Relaxed structures: CuSn with Ag on 2 of 10 Cu sites and Ga on 2 of 10 Sn sites

The cell and atoms relaxed within their starting symmetry. The learned potential PET-MAD chose the sites of any additives.

The crystal (Ag2Cu8Ga2Sn8), relaxed in r2SCAN:
{"group": "P-1", "cell": {"a": 6.561, "b": 7.055, "c": 8.758, "alpha": 66.82, "beta": 89.04, "gamma": 89.68}, "sites": [["Ag", "2i", 0.0729, 0.3342, 0.4229], ["Cu", "1a", 0, 0, 0], ["Cu", "1e", 0.5, 0.5, 0], ["Cu", "2i", 0.2105, 0.5896, 0.8026], ["Cu", "2i", 0.2886, 0.8926, 0.215], ["Cu", "2i", 0.4044, 0.1966, 0.6033], ["Ga", "2i", 0.3053, 0.5778, 0.5169], ["Sn", "2i", 0.063, 0.9689, 0.7108], ["Sn", "2i", 0.148, 0.6224, 0.0942], ["Sn", "2i", 0.3569, 0.2067, 0.902], ["Sn", "2i", 0.4462, 0.1883, 0.302]]}
